Relaxed structures: Pm-3m YB6(110) on P42/mnm GeO2(110)

3 cells of YB6(110) on 4 of GeO2(110), with [1-10] along [001]; the film is strained by +1.5% and −0.5% in the plane and +0.2% along its normal. The learned potential PET-MAD placed the film on the substrate, for up to three pairs of terminations. DFT then relaxed up to 6 Å on each side of the interface, with the rest of the substrate held and the rest of the film rigid, and the same atoms of each slab alone.

The strained slab of Pm-3m YB6(110) alone (72 B and 12 Y atoms), relaxed in r2SCAN+rVV10:
84
Lattice="5.7505 0 0 0 12.4438 0 0 0 24" pbc="T T F"
B 0.623 4.146 6.838
B 2.103 4.146 6.839
B 0.623 8.294 6.838
B 2.103 8.294 6.839
B 0.623 12.442 6.838
B 2.103 12.442 6.839
B 3.382 4.145 7.771
B 5.094 4.145 7.769
B 3.382 8.293 7.771
B 5.094 8.293 7.769
B 3.382 12.441 7.771
B 5.094 12.441 7.769
Y 1.363 2.073 8.405
Y 1.363 6.221 8.405
Y 1.363 10.369 8.405
B 4.239 1.242 8.675
B 4.239 2.9 8.675
B 4.239 5.389 8.675
B 4.239 7.048 8.675
B 4.239 9.537 8.675
B 4.239 11.196 8.675
B 3.373 4.144 9.537
B 5.106 4.144 9.535
B 3.373 8.292 9.537
B 5.106 8.292 9.535
B 3.373 12.44 9.537
B 5.106 12.44 9.535
B 0.499 4.142 10.703
B 2.229 4.142 10.704
B 0.499 8.29 10.703
B 2.229 8.29 10.704
B 0.499 12.438 10.703
B 2.229 12.438 10.704
B 1.363 1.238 11.572
Y 4.244 2.07 11.562
B 1.364 2.897 11.571
B 1.363 5.386 11.572
Y 4.244 6.218 11.562
B 1.364 7.045 11.571
B 1.363 9.534 11.572
Y 4.243 10.366 11.562
B 1.364 11.193 11.571
B 0.495 4.139 12.44
B 2.228 4.144 12.444
B 0.495 8.287 12.44
B 2.228 8.292 12.444
B 0.495 12.435 12.44
B 2.228 12.44 12.444
B 3.365 4.142 13.595
B 5.114 4.14 13.598
B 3.365 8.29 13.595
B 5.114 8.288 13.598
B 3.365 12.438 13.595
B 5.114 12.436 13.598
B 4.239 1.239 14.424
B 4.237 2.896 14.422
B 4.239 5.386 14.424
B 4.237 7.044 14.422
B 4.239 9.534 14.424
B 4.237 11.192 14.422
Y 1.387 2.062 14.463
Y 1.387 6.21 14.463
Y 1.387 10.358 14.463
B 3.351 4.142 15.344
B 5.122 4.142 15.345
B 3.351 8.29 15.344
B 5.122 8.29 15.345
B 3.351 12.438 15.344
B 5.122 12.438 15.345
B 0.453 4.141 16.611
B 2.267 4.142 16.611
B 0.453 8.289 16.611
B 2.267 8.29 16.611
B 0.453 12.437 16.611
B 2.267 12.438 16.611
Y 4.229 2.071 16.872
Y 4.229 6.218 16.872
Y 4.229 10.366 16.872
B 1.362 1.301 17.113
B 1.358 2.833 17.112
B 1.362 5.449 17.113
B 1.358 6.981 17.112
B 1.362 9.597 17.113
B 1.358 11.129 17.112

The interface (72 B, 48 Ge, 96 O and 12 Y atoms), relaxed in r2SCAN+rVV10:
228
Lattice="5.7505 0 0 0 12.4438 0 0 0 44.8" pbc="T T F"
O 2.872 0.003 7.253
O 5.748 0.003 7.253
O 2.872 6.225 7.253
O 5.748 6.225 7.253
O 1.436 4.259 8.342
O 4.311 4.259 8.342
Ge 1.435 6.22 8.328
Ge 4.31 6.22 8.328
O 1.436 10.481 8.342
O 4.311 10.481 8.342
Ge 1.435 12.442 8.328
Ge 4.31 12.442 8.328
O 1.437 1.957 8.351
O 4.312 1.957 8.351
O 1.437 8.179 8.351
O 4.312 8.179 8.351
Ge 2.874 3.109 8.638
Ge 5.749 3.109 8.638
Ge 2.874 9.331 8.638
Ge 5.749 9.331 8.638
O 0 6.217 9.693
O 2.876 6.217 9.693
O 0 12.438 9.693
O 2.876 12.438 9.693
O 2.875 3.111 10.435
O 5.75 3.111 10.435
O 2.875 9.333 10.435
O 5.75 9.333 10.435
Ge 0 -0.001 11.565
Ge 2.875 -0.001 11.565
O 1.437 1.223 11.619
O 4.312 1.223 11.619
O 1.438 4.997 11.623
O 4.313 4.997 11.623
Ge 0 6.221 11.565
Ge 2.875 6.221 11.565
O 1.437 7.445 11.619
O 4.312 7.445 11.619
O 1.438 11.219 11.623
O 4.313 11.219 11.623
Ge 1.437 3.11 11.674
Ge 4.313 3.11 11.674
Ge 1.437 9.332 11.674
Ge 4.313 9.332 11.674
O 0 3.111 12.831
O 2.875 3.111 12.831
O 0 9.333 12.831
O 2.875 9.333 12.831
O 0 0 13.521
O 2.875 0 13.521
O 0 6.222 13.521
O 2.875 6.222 13.521
Ge 1.438 0 14.732
Ge 4.313 0 14.732
O 1.438 1.901 14.732
O 4.313 1.901 14.732
Ge 0 3.111 14.732
Ge 2.875 3.111 14.732
O 1.438 4.321 14.732
O 4.313 4.321 14.732
Ge 1.438 6.222 14.732
Ge 4.313 6.222 14.732
O 1.438 8.123 14.732
O 4.313 8.123 14.732
Ge 0 9.333 14.732
Ge 2.875 9.333 14.732
O 1.438 10.543 14.732
O 4.313 10.543 14.732
O 0 0 15.942
O 2.875 0 15.942
O 0 6.222 15.942
O 2.875 6.222 15.942
O 0 3.111 16.632
O 2.875 3.111 16.632
O 0 9.333 16.632
O 2.875 9.333 16.632
Ge 0 0 17.843
Ge 2.875 0 17.843
O 1.438 1.21 17.843
O 4.313 1.21 17.843
Ge 1.438 3.111 17.843
Ge 4.313 3.111 17.843
O 1.438 5.012 17.843
O 4.313 5.012 17.843
Ge 0 6.222 17.843
Ge 2.875 6.222 17.843
O 1.438 7.432 17.843
O 4.313 7.432 17.843
Ge 1.438 9.333 17.843
Ge 4.313 9.333 17.843
O 1.438 11.234 17.843
O 4.313 11.234 17.843
O 0 3.111 19.053
O 2.875 3.111 19.053
O 0 9.333 19.053
O 2.875 9.333 19.053
O 0 0 19.743
O 2.875 0 19.743
O 0 6.222 19.743
O 2.875 6.222 19.743
O 1.445 1.919 21.004
O 4.305 1.92 21.004
Ge 0 3.113 20.958
Ge 2.875 3.131 20.965
O 1.432 4.319 20.963
O 4.318 4.318 20.964
Ge 1.483 6.222 20.962
Ge 4.268 6.221 20.963
O 1.424 8.124 20.98
O 4.322 8.124 20.98
Ge 2.873 9.316 20.961
Ge 5.748 9.341 20.951
O 1.444 10.527 20.972
O 4.302 10.527 20.972
Ge 1.399 12.441 20.958
Ge 4.351 12.441 20.958
O 2.875 12.431 22.099
O 0 6.186 22.151
O 2.875 6.218 22.171
O 0 12.434 22.16
O 0 3.205 22.915
O 2.875 3.223 22.941
O 0 9.341 22.89
O 2.875 9.284 22.914
Ge 2.875 0.008 23.864
Ge 0 6.202 23.908
O 1.497 1.215 24.097
O 4.255 1.211 24.096
Ge 1.431 3.096 24.127
Ge 4.319 3.093 24.126
Ge 1.425 9.376 24.098
Ge 4.326 9.379 24.098
O 1.518 11.242 24.16
O 4.233 11.245 24.159
O 1.351 7.436 24.264
O 4.403 7.441 24.264
O 1.393 5.06 24.427
O 4.361 5.054 24.428
Ge 0.002 0.03 24.6
Ge 2.878 6.354 24.804
O 2.875 9.266 25.346
O 0 3.018 25.359
O 2.875 3.014 25.369
O 0 9.423 25.354
B 2.877 3.146 26.838
B 2.875 7.014 26.843
B 2.875 8.854 26.771
Y 5.749 8.267 27.208
Y 5.748 3.965 27.333
B 2.873 4.742 27.319
B 2.875 0.556 27.371
B 2.875 11.405 27.35
Y 5.741 12.296 27.451
B 1.996 1.928 27.835
B 3.754 1.93 27.832
B 1.995 10.042 27.814
B 3.755 10.042 27.813
B 1.982 5.991 27.935
B 3.766 5.991 27.936
B 0.901 1.973 29.099
B 4.848 1.974 29.099
B 0.875 6.091 29.142
B 4.873 6.091 29.142
B 0.896 10.153 29.08
B 4.854 10.152 29.08
Y 2.874 8.079 29.501
B 5.749 11.452 29.943
Y 2.871 0.009 29.983
B 5.749 0.703 29.977
B 5.749 3.195 30
Y 2.874 3.9 29.978
B 5.749 4.858 30.037
B 5.749 7.325 30.002
B 5.75 8.978 30.017
B 0.867 10.235 30.842
B 4.88 10.234 30.841
B 0.861 1.952 30.861
B 4.885 1.952 30.859
B 0.86 6.102 30.887
B 4.887 6.102 30.886
B 2.004 1.982 32.027
B 3.743 1.982 32.026
B 2.01 6.135 32.035
B 3.737 6.135 32.034
B 2.007 10.28 32.02
B 3.74 10.279 32.019
B 2.873 0.743 32.9
B 2.874 3.236 32.9
B 2.873 4.891 32.9
B 2.874 7.384 32.9
B 2.873 9.039 32.9
B 2.874 11.532 32.9
Y 0.006 4.084 33.1
Y 0.006 8.232 33.1
Y 0.006 12.38 33.1
B 2.01 1.992 33.765
B 3.739 1.991 33.764
B 2.01 6.139 33.765
B 3.739 6.139 33.764
B 2.01 10.287 33.765
B 3.739 10.287 33.764
B 0.859 1.994 34.911
B 4.893 1.995 34.906
B 0.859 6.142 34.911
B 4.893 6.143 34.906
B 0.859 10.29 34.911
B 4.893 10.291 34.906
B 5.749 0.751 35.773
B 5.75 3.238 35.775
B 5.749 4.899 35.773
B 5.75 7.386 35.775
B 5.749 9.047 35.773
B 5.75 11.534 35.775
Y 2.864 4.072 35.998
Y 2.864 8.22 35.998
Y 2.864 12.368 35.998
B 0.841 1.995 36.69
B 4.906 1.994 36.687
B 0.841 6.143 36.69
B 4.906 6.141 36.687
B 0.841 10.291 36.69
B 4.906 10.29 36.687
B 2.142 1.997 37.588
B 3.607 1.996 37.582
B 2.142 6.145 37.588
B 3.607 6.144 37.582
B 2.142 10.293 37.588
B 3.607 10.292 37.582

The strained slab of Pm-3m YB6(110) alone (72 B and 12 Y atoms), relaxed in r2SCAN+rVV10:
84
Lattice="5.7505 0 0 0 12.4438 0 0 0 24" pbc="T T F"
B 2.909 0.789 6.876
B 2.909 3.406 6.864
B 2.909 4.937 6.876
B 2.91 7.554 6.864
B 2.909 9.085 6.876
B 2.909 11.702 6.864
Y 0.034 0.025 7.054
Y 0.034 4.173 7.054
Y 0.034 8.321 7.054
B 2 2.1 7.337
B 3.818 2.1 7.337
B 2.001 6.248 7.337
B 3.819 6.248 7.337
B 2 10.396 7.337
B 3.818 10.396 7.337
B 0.94 2.099 8.649
B 4.879 2.099 8.649
B 0.941 6.247 8.649
B 4.879 6.247 8.649
B 0.94 10.395 8.649
B 4.879 10.395 8.649
B 0.034 0.859 9.538
B 0.034 3.336 9.539
Y 2.91 4.135 9.518
B 0.034 5.007 9.539
B 0.034 7.484 9.539
Y 2.91 8.282 9.519
B 0.034 9.155 9.539
B 0.034 11.632 9.539
Y 2.91 12.43 9.518
B 0.902 2.099 10.398
B 4.915 2.099 10.398
B 0.902 6.247 10.399
B 4.915 6.247 10.398
B 0.902 10.395 10.398
B 4.915 10.395 10.398
B 2.042 2.107 11.558
B 3.775 2.106 11.558
B 2.042 6.254 11.559
B 3.775 6.254 11.558
B 2.042 10.402 11.558
B 3.775 10.402 11.558
B 2.909 0.862 12.429
B 2.909 3.355 12.43
B 2.909 5.01 12.429
B 2.909 7.503 12.43
B 2.909 9.158 12.429
B 2.909 11.651 12.43
Y 0.042 0.055 12.63
Y 0.042 4.203 12.63
Y 0.042 8.351 12.63
B 2.046 2.111 13.295
B 3.775 2.111 13.294
B 2.046 6.259 13.295
B 3.775 6.259 13.294
B 2.046 10.407 13.295
B 3.775 10.407 13.294
B 0.895 2.113 14.441
B 4.928 2.114 14.436
B 0.895 6.261 14.441
B 4.928 6.262 14.436
B 0.895 10.409 14.441
B 4.928 10.41 14.436
B 0.033 0.87 15.303
B 0.034 3.358 15.305
B 0.033 5.018 15.303
B 0.034 7.506 15.305
B 0.033 9.166 15.303
B 0.034 11.654 15.305
Y 2.899 0.044 15.528
Y 2.899 4.192 15.528
Y 2.899 8.34 15.528
B 0.876 2.115 16.22
B 4.941 2.113 16.216
B 0.876 6.262 16.22
B 4.941 6.261 16.216
B 0.876 10.41 16.22
B 4.941 10.409 16.216
B 2.177 2.116 17.118
B 3.642 2.115 17.112
B 2.177 6.264 17.118
B 3.642 6.263 17.112
B 2.177 10.412 17.118
B 3.642 10.411 17.112
